Relaxed point defects in CdZn2Sn3O9 (P3c1)

Each is one defect in a periodic cell, named by the atoms that it adds and removes. Nearby atoms may have rearranged, and its site needn't be the most stable one. Unless it was free, the lattice is the bulk crystal's, which may come from another functional.

Sn in place of one O atom (Cd8O71Sn25Zn16, charge +6), loosely relaxed in r2SCAN:
120
Lattice="10.7169 0 0 5.3585 9.2811 0 0 0 14.0609" pbc="T T T"
Sn 0.059 0.02 0.041
Sn 8.08 4.674 0.027
O 9.643 7.851 0.949
O 4.653 1.645 0.969
O 4.477 4.478 1.011
O 7.28 6.243 1.043
O 15.083 7.797 0.972
O 12.49 9.048 0.979
O 7.139 3.23 1.143
O 12.645 6.175 1.078
O 9.962 1.548 1.197
O 12.521 3.205 1.234
O 9.789 4.642 1.184
O 7.035 9.226 1.246
Zn 7.992 1.473 1.356
Zn 2.801 1.525 1.523
Zn 5.365 6.183 1.631
Zn 10.733 6.333 1.561
Sn 10.731 3.158 2.091
Sn 13.467 7.7 2.235
Sn 5.354 3.102 2.262
Sn 8.046 7.697 2.253
O 3.321 0.06 3.242
O 8.702 0.094 3.246
O 6.458 1.674 3.172
O 3.896 6.43 3.325
O 9.302 6.432 3.324
O 11.783 7.326 3.319
O 3.631 2.697 3.378
O 6.401 7.335 3.374
O 5.898 4.634 3.458
O 9.224 2.898 3.601
Cd 7.995 4.768 3.635
Cd 2.786 4.656 3.674
Cd 5.446 9.211 3.71
Cd 10.764 9.162 3.695
O 11.32 4.466 3.756
O 11.773 1.968 3.983
Sn 7.939 1.489 4.445
Sn 2.886 1.314 4.703
Sn 5.377 6.186 4.771
Sn 10.781 6.269 4.768
Sn 10.566 3.086 5.2
O 1.73 0.008 5.722
O 4.236 4.698 5.707
O 7.196 5.958 5.71
O 12.57 5.991 5.729
O 4.642 7.883 5.72
O 9.995 7.879 5.701
O 7.115 0.129 5.776
O 4.575 1.416 5.76
O 9.675 1.391 5.793
O 7.349 3.021 5.787
O 9.72 4.756 5.828
Zn 13.449 7.708 6.228
Zn 5.362 3.175 6.27
Zn 8.077 7.656 6.352
Zn 8.005 1.518 7.078
Sn 8.028 4.666 7.1
Sn 5.474 9.262 7.07
Sn 10.723 9.264 7.083
Sn 2.803 4.836 7.203
O 11.577 1.716 7.863
O 3.73 3.197 7.98
O 6.223 4.457 7.995
O 11.688 4.541 7.962
O 8.838 6.295 8.018
O 14.291 6.465 8.021
O 6.465 7.793 8.031
O 11.865 7.847 8.003
O 8.959 9.127 8.041
O 6.216 1.579 8.111
O 8.982 3.144 8.129
O 9.042 0.041 8.153
Zn 2.73 1.553 8.713
Zn 10.776 6.238 8.719
Zn 5.444 6.221 8.808
Sn 10.81 3.132 9.195
Zn 8.188 1.649 9.331
Sn 5.395 3.113 9.352
Sn 8.083 7.754 9.361
Sn 13.461 7.805 9.374
O 2.108 0.146 10.325
O 4.248 1.777 10.328
O 10.213 4.742 10.327
O 4.824 4.785 10.344
O 12.311 6.431 10.317
O 9.821 7.434 10.345
O 1.735 2.799 10.354
O 6.942 6.424 10.387
O 4.446 7.449 10.412
O 7.565 0.134 10.512
O 7.065 2.8 10.518
O 9.741 1.95 10.597
Cd 5.414 0.031 10.847
Cd 0.027 0.027 10.918
Cd 2.731 4.664 10.876
Cd 8.108 4.671 10.88
Sn 2.722 1.547 11.74
Sn 10.784 6.217 11.74
Sn 5.4 6.204 11.814
Sn 8.04 1.58 11.988
Zn 10.755 3.075 12.49
O 3.734 0.073 12.724
O 11.766 4.708 12.736
O 8.991 6.006 12.739
O 11.529 7.834 12.74
O 0.963 1.401 12.8
O 6.24 1.438 12.84
O 3.431 3.178 12.758
O 6.43 4.72 12.788
O 3.584 6.026 12.766
O 6.186 7.846 12.791
O 9.114 0.117 12.861
O 8.856 3.19 12.877
Zn 8.108 7.704 13.105
Zn 5.333 3.153 13.246
Zn 13.449 7.74 13.237
Sn 10.716 9.274 14.032
Sn 2.679 4.628 14.054

Sn in place of one O atom (Cd8O71Sn25Zn16, charge +3, atomic moments summing to 0.8 μB), loosely relaxed in r2SCAN:
120
Lattice="10.7169 0 0 5.3585 9.2811 0 0 0 14.0609" pbc="T T T"
Sn 2.712 4.637 0.011
Sn 5.362 9.264 0.014
Sn 10.716 9.278 -0.001
O 9.831 1.574 0.948
O 4.654 1.632 0.991
O 12.444 3.131 0.965
O 4.493 4.495 1.021
O 9.813 4.602 1.013
O 7.29 6.27 1.014
O 9.676 7.839 1.007
O 15.06 7.804 1.022
O 12.475 9.053 1.012
O 7.096 3.203 1.082
O 12.653 6.189 1.094
O 7.128 9.134 1.056
Zn 2.75 1.52 1.637
Zn 7.956 1.462 1.606
Zn 10.726 6.274 1.63
Zn 5.384 6.188 1.686
Sn 10.686 3.079 1.935
Sn 5.386 3.1 2.281
Sn 8.057 7.71 2.307
Sn 13.423 7.72 2.292
O 11.698 1.759 3.216
O 3.303 0.084 3.327
O 8.617 0.135 3.296
O 6.572 1.779 3.294
O 3.635 2.73 3.265
O 9.242 6.355 3.308
O 11.713 7.337 3.341
O 5.91 4.704 3.403
O 3.872 6.454 3.359
O 6.378 7.331 3.362
O 11.336 4.528 3.457
O 9.266 2.841 3.554
Cd 2.796 4.662 3.706
Cd 8.012 4.638 3.807
Cd 5.35 9.146 3.765
Cd 10.79 9.254 3.783
Sn 2.853 1.441 4.793
Sn 7.999 1.503 4.752
Sn 11.014 2.908 4.772
Sn 5.366 6.166 4.792
Sn 10.713 6.236 4.765
O 1.608 0.01 5.721
O 7.032 0.001 5.716
O 9.8 1.331 5.726
O 4.66 1.364 5.701
O 4.256 4.644 5.716
O 12.519 5.918 5.74
O 9.955 7.838 5.734
O 7.325 3.168 5.752
O 9.677 4.767 5.781
O 7.153 6.025 5.752
O 4.591 7.799 5.751
Zn 5.401 3.093 6.323
Zn 8.044 7.73 6.341
Zn 13.407 7.701 6.309
Zn 10.647 3.333 7.047
Sn 7.983 4.673 7.073
Sn 5.368 9.263 7.07
Sn 10.762 9.264 7.063
Sn 2.773 4.767 7.169
O 3.666 3.156 8.003
O 6.197 4.475 8.024
O 11.804 7.793 8.023
O 8.946 9.121 8.021
O 6.125 1.639 8.05
O 11.439 1.694 8.109
O 8.8 6.265 8.073
O 14.222 6.366 8.06
O 6.418 7.829 8.066
O 14.322 9.175 8.092
O 9.065 3.263 8.203
O 11.716 4.516 8.212
Zn 2.694 1.526 8.736
Zn 8.031 1.558 8.759
Zn 5.408 6.218 8.79
Zn 10.717 6.242 8.786
Sn 5.367 3.088 9.353
Sn 8.056 7.754 9.356
Sn 13.414 7.775 9.373
Sn 10.743 3.075 9.615
O 4.212 1.769 10.347
O 2.116 0.148 10.351
O 7.46 0.135 10.377
O 7.097 2.763 10.375
O 4.805 4.751 10.364
O 6.894 6.434 10.381
O 12.25 6.435 10.376
O 4.394 7.39 10.407
O 9.777 7.418 10.369
O 9.6 1.734 10.487
O 1.763 2.807 10.491
O 10.137 4.758 10.467
Cd 5.367 0.015 10.858
Cd 2.716 4.703 10.902
Cd 8.012 4.656 10.868
Cd 5.391 9.228 10.896
Sn 2.723 1.539 11.812
Sn 8.026 1.537 11.822
Sn 5.37 6.183 11.811
Sn 10.723 6.228 11.818
O 3.724 0.05 12.758
O 9.077 0.055 12.765
O 0.906 1.375 12.771
O 6.244 1.4 12.782
O 3.472 3.189 12.759
O 8.808 3.194 12.763
O 6.397 4.696 12.767
O 11.764 4.734 12.775
O 3.569 6.037 12.781
O 8.917 6.05 12.758
O 6.136 7.821 12.773
O 11.505 7.831 12.779
Zn 10.741 3.093 12.931
Zn 5.36 3.095 13.297
Zn 8.038 7.732 13.321
Zn 13.417 7.741 13.294
Sn 8.038 4.663 14.059

Sn in place of one O atom (Cd8O71Sn25Zn16, charge +5, atomic moments summing to 0.7 μB), loosely relaxed in r2SCAN:
120
Lattice="10.7169 0 0 5.3585 9.2811 0 0 0 14.0609" pbc="T T T"
Sn 0.054 0.023 0.035
Sn 8.096 4.671 0.034
O 4.663 1.641 0.983
O 4.488 4.48 1.007
O 7.29 6.254 1.028
O 9.66 7.841 0.957
O 15.082 7.798 0.974
O 12.497 9.049 0.97
O 7.129 3.222 1.118
O 12.647 6.179 1.072
O 9.95 1.544 1.175
O 12.518 3.192 1.188
O 9.795 4.61 1.194
O 7.072 9.204 1.184
Zn 7.992 1.472 1.384
Zn 2.8 1.526 1.534
Zn 5.376 6.188 1.628
Zn 10.731 6.305 1.583
Sn 10.752 3.121 2.119
Sn 13.457 7.701 2.235
Sn 5.371 3.108 2.267
Sn 8.054 7.706 2.256
O 3.32 0.076 3.247
O 8.686 0.091 3.244
O 6.494 1.698 3.188
O 3.904 6.437 3.318
O 9.29 6.439 3.316
O 11.771 7.349 3.322
O 3.642 2.724 3.362
O 5.929 4.649 3.447
O 6.402 7.338 3.363
O 9.277 2.908 3.644
O 11.744 1.905 3.738
O 11.34 4.499 3.695
Cd 2.785 4.674 3.684
Cd 8.035 4.74 3.685
Cd 5.424 9.195 3.699
Cd 10.767 9.2 3.735
Sn 7.999 1.521 4.455
Sn 2.835 1.37 4.676
Sn 5.384 6.186 4.767
Sn 10.765 6.26 4.756
Sn 10.775 3.087 5.266
O 1.704 0.051 5.716
O 4.551 1.414 5.736
O 4.235 4.701 5.701
O 7.191 5.983 5.718
O 12.553 6.008 5.733
O 4.636 7.873 5.72
O 9.991 7.879 5.7
O 7.121 0.148 5.773
O 9.708 1.396 5.798
O 7.334 3.032 5.795
O 9.697 4.752 5.772
Zn 13.44 7.716 6.224
Zn 5.351 3.167 6.263
Zn 8.07 7.687 6.34
Zn 8.022 1.54 7.072
Sn 8.047 4.667 7.077
Sn 5.454 9.267 7.071
Sn 10.72 9.272 7.068
Sn 13.483 4.81 7.176
O 11.553 1.644 7.998
O 3.719 3.191 7.981
O 6.236 4.459 7.995
O 11.686 4.556 8.032
O 8.838 6.289 8.026
O 14.266 6.434 8.023
O 6.458 7.793 8.025
O 11.849 7.854 8.009
O 8.956 9.122 8.035
O 9.017 0.026 8.148
O 6.211 1.582 8.104
O 8.977 3.143 8.144
Zn 2.725 1.541 8.724
Zn 10.767 6.245 8.729
Zn 5.433 6.212 8.79
Sn 10.798 3.126 9.223
Zn 8.169 1.638 9.329
Sn 5.39 3.116 9.342
Sn 8.077 7.747 9.356
Sn 13.451 7.796 9.369
O 2.122 0.132 10.345
O 4.242 1.778 10.322
O 4.82 4.782 10.344
O 12.302 6.437 10.331
O 9.815 7.428 10.347
O 1.716 2.804 10.403
O 10.201 4.727 10.367
O 6.935 6.42 10.382
O 4.442 7.445 10.402
O 7.555 0.128 10.51
O 7.054 2.793 10.518
O 9.72 1.935 10.606
Cd 5.405 0.029 10.848
Cd 0.032 0.023 10.905
Cd 2.726 4.668 10.871
Cd 8.094 4.667 10.887
Sn 2.726 1.546 11.753
Sn 5.398 6.201 11.81
Sn 10.776 6.219 11.752
Sn 8.037 1.577 11.99
Zn 10.759 3.078 12.469
O 3.735 0.068 12.734
O 11.768 4.713 12.74
O 8.987 6.016 12.75
O 11.528 7.838 12.74
O 9.111 0.107 12.849
O 0.956 1.397 12.79
O 6.235 1.435 12.839
O 3.448 3.178 12.757
O 6.437 4.724 12.787
O 3.584 6.025 12.765
O 6.174 7.845 12.783
O 8.856 3.193 12.868
Zn 8.092 7.708 13.151
Zn 13.447 7.737 13.245
Zn 5.346 3.157 13.274
Sn 10.717 9.272 14.039
Sn 2.681 4.621 14.054

Sn in place of one Cd atom (Cd7O72Sn25Zn16, charge +2), loosely relaxed in r2SCAN:
120
Lattice="10.7169 0 0 5.3585 9.2811 0 0 0 14.0609" pbc="T T T"
Sn 0 0 0.021
Sn 13.377 4.62 0.034
Sn 8.029 4.667 0.034
Sn 10.744 9.275 0.033
O 4.637 1.621 1.032
O 9.947 1.626 1.01
O 6.995 3.205 1.032
O 4.443 4.454 1.032
O 9.807 4.485 1.04
O 12.647 6.251 1.04
O 9.698 7.827 1.04
O 15.053 7.802 1.01
O 7.151 9.135 1.012
O 12.37 3.143 1.087
O 7.254 6.28 1.085
O 12.528 9.141 1.087
Zn 2.73 1.533 1.618
Zn 8.025 1.597 1.619
Zn 5.321 6.15 1.617
Zn 10.717 6.188 1.695
Sn 5.359 3.094 2.326
Sn 10.693 3.073 2.306
Sn 13.427 7.725 2.306
Sn 8.032 7.765 2.305
O 3.24 0.142 3.338
O 6.516 1.721 3.317
O 8.974 2.734 3.338
O 3.59 2.777 3.316
O 5.97 4.784 3.316
O 3.863 6.404 3.336
O 8.839 0.048 3.428
O 0.979 1.603 3.429
O 11.264 4.714 3.358
O 9.167 6.451 3.358
O 11.721 7.399 3.358
O 6.257 7.632 3.429
Cd 8.079 4.644 3.825
Cd 13.373 4.674 3.825
Cd 10.7 9.244 3.825
Sn 10.715 0 4.175
Sn 2.722 1.576 4.757
Sn 7.992 1.568 4.756
Sn 5.362 6.137 4.757
Sn 10.718 6.188 4.763
O 1.562 0.075 5.671
O 7.018 0.064 5.722
O 9.871 1.317 5.673
O 4.492 1.394 5.73
O 1.905 3.172 5.722
O 7.264 3.194 5.729
O 4.319 4.694 5.729
O 9.678 4.701 5.729
O 7.152 6.046 5.722
O 12.525 6.031 5.728
O 9.949 7.831 5.728
O 4.642 7.891 5.671
Zn 10.721 3.105 6.338
Zn 8.045 7.726 6.337
Zn 13.385 7.732 6.337
Zn 5.359 3.094 6.365
Sn 8.042 4.643 7.051
Sn 13.392 4.644 7.051
Sn 10.716 9.276 7.052
Sn -0.001 0 7.191
O 6.105 1.63 8.04
O 11.486 1.653 8.038
O 9.102 3.146 8
O 3.718 3.18 8.039
O 6.253 4.472 8.04
O 11.607 4.479 8.046
O 8.792 6.272 8.045
O 14.159 6.311 8
O 6.405 7.789 8.038
O 11.752 7.813 8.046
O 8.889 9.107 7.999
O 14.259 9.121 8.039
Zn 2.699 1.553 8.741
Zn 8.023 1.562 8.742
Zn 5.353 6.168 8.742
Zn 10.717 6.188 8.731
Sn 5.358 3.094 9.356
Sn 10.716 3.108 9.365
Sn 8.05 7.728 9.365
Sn 13.384 7.726 9.365
O 2.098 0.109 10.365
O 7.461 0.111 10.374
O 4.211 1.762 10.368
O 9.575 1.763 10.366
O 1.723 2.765 10.374
O 7.085 2.766 10.368
O 4.779 4.754 10.368
O 10.128 4.756 10.382
O 6.891 6.406 10.374
O 12.252 6.393 10.382
O 4.403 7.411 10.366
O 9.771 7.414 10.382
Cd 0 0 10.908
Cd 5.366 0.007 10.9
Cd 2.682 4.631 10.9
Cd 8.028 4.643 10.9
Sn 2.68 1.544 11.788
Sn 8.04 1.548 11.789
Sn 5.357 6.189 11.789
Sn 10.717 6.187 11.801
O 3.729 0.079 12.776
O 9.068 0.067 12.776
O 0.883 1.395 12.776
O 6.257 1.392 12.79
O 3.436 3.167 12.79
O 8.784 3.19 12.776
O 6.383 4.722 12.79
O 11.736 4.697 12.792
O 3.563 6.012 12.776
O 8.917 6.05 12.792
O 6.125 7.82 12.776
O 11.499 7.815 12.791
Zn 5.359 3.094 13.324
Zn 10.69 3.086 13.296
Zn 13.417 7.716 13.296
Zn 8.044 7.761 13.296

Sn in place of one Zn atom (Cd8O72Sn25Zn15, charge +2), loosely relaxed in r2SCAN:
120
Lattice="10.7169 0 0 5.3585 9.2811 0 0 0 14.0609" pbc="T T T"
Sn 8.037 4.639 0.035
Sn 13.393 4.65 0.032
Sn 10.727 9.277 0.032
Sn 16.067 9.273 0.032
O 4.6 1.627 1.01
O 9.967 1.63 1.015
O 6.999 3.166 1.013
O 12.366 3.169 1.01
O 4.467 4.473 1.015
O 9.832 4.476 1.014
O 7.281 6.275 1.013
O 12.634 6.273 1.018
O 9.679 7.815 1.015
O 15.042 7.803 1.017
O 7.147 9.123 1.011
O 12.512 9.123 1.018
Zn 2.679 1.546 1.697
Zn 8.043 1.548 1.69
Zn 5.358 6.181 1.69
Zn 10.712 6.19 1.69
Sn 5.358 3.089 2.315
Sn 10.721 3.094 2.315
Sn 8.035 7.736 2.315
Sn 13.396 7.733 2.316
O 3.254 0.104 3.349
O 8.622 0.105 3.341
O 1.144 1.769 3.349
O 6.504 1.771 3.349
O 3.64 2.764 3.348
O 9.006 2.768 3.348
O 5.933 4.738 3.345
O 3.819 6.401 3.34
O 9.176 6.413 3.346
O 11.672 7.413 3.34
O 11.289 4.744 3.351
O 6.321 7.403 3.351
Cd 5.359 0.007 3.81
Cd 8.037 4.64 3.822
Cd 13.39 4.637 3.81
Cd 5.364 9.276 3.81
Sn 2.68 1.546 4.743
Sn 8.054 1.545 4.741
Sn 5.348 6.171 4.741
Sn 10.709 6.203 4.741
O 7.021 0.072 5.726
O 9.854 1.388 5.746
O 7.295 3.174 5.732
O 4.314 4.691 5.746
O 9.678 4.73 5.732
O 7.139 6.015 5.733
O 12.501 6.043 5.726
O 4.591 7.804 5.726
O 9.945 7.838 5.746
O 1.669 0.075 5.769
O 4.46 1.407 5.769
O 1.91 3.157 5.769
Zn 5.391 3.098 6.222
Zn 10.695 3.118 6.205
Zn 8.026 7.702 6.211
Zn 13.397 7.734 6.271
Sn 5.394 0.007 7.016
Sn 8.037 4.639 7.036
Sn 13.371 4.667 7.016
Sn 5.348 9.245 7.017
O 9.066 3.155 8.026
O 6.236 4.49 8.027
O 8.808 6.273 8.027
O 14.138 6.255 8.046
O 11.744 7.829 8.046
O 14.305 9.116 8.045
O 6.097 1.639 8.054
O 11.51 1.589 8.091
O 3.66 3.158 8.09
O 11.609 4.46 8.055
O 6.408 7.821 8.054
O 8.944 9.171 8.09
Zn 8.037 1.525 8.721
Zn 5.339 6.198 8.721
Zn 10.736 6.196 8.722
Sn 2.68 1.544 8.851
Sn 10.649 3.135 9.348
Sn 8.033 7.655 9.349
Sn 13.396 7.734 9.343
Sn 5.429 3.128 9.352
O 2.122 0.133 10.333
O 4.181 1.77 10.332
O 1.734 2.734 10.331
O 7.467 0.119 10.359
O 9.591 1.764 10.375
O 7.108 2.766 10.38
O 4.771 4.732 10.376
O 10.126 4.771 10.378
O 6.88 6.38 10.378
O 12.239 6.407 10.36
O 4.407 7.394 10.359
O 9.75 7.422 10.376
Cd 13.392 4.658 10.899
Cd 10.734 9.274 10.898
Cd 16.061 9.268 10.898
Cd 8.039 4.639 10.951
Sn 8.043 1.538 11.8
Sn 5.349 6.186 11.8
Sn 10.721 6.195 11.8
Sn 2.68 1.545 11.914
O 6.22 1.387 12.745
O 11.763 4.692 12.746
O 6.13 7.84 12.745
O 3.717 0.045 12.762
O 9.074 0.059 12.767
O 0.861 1.398 12.762
O 3.46 3.195 12.762
O 8.795 3.175 12.776
O 6.391 4.716 12.776
O 3.553 6.033 12.767
O 8.927 6.028 12.776
O 11.486 7.827 12.767
Zn 5.379 3.1 13.368
Zn 10.7 3.108 13.368
Zn 8.033 7.711 13.368
Zn 13.396 7.734 13.353
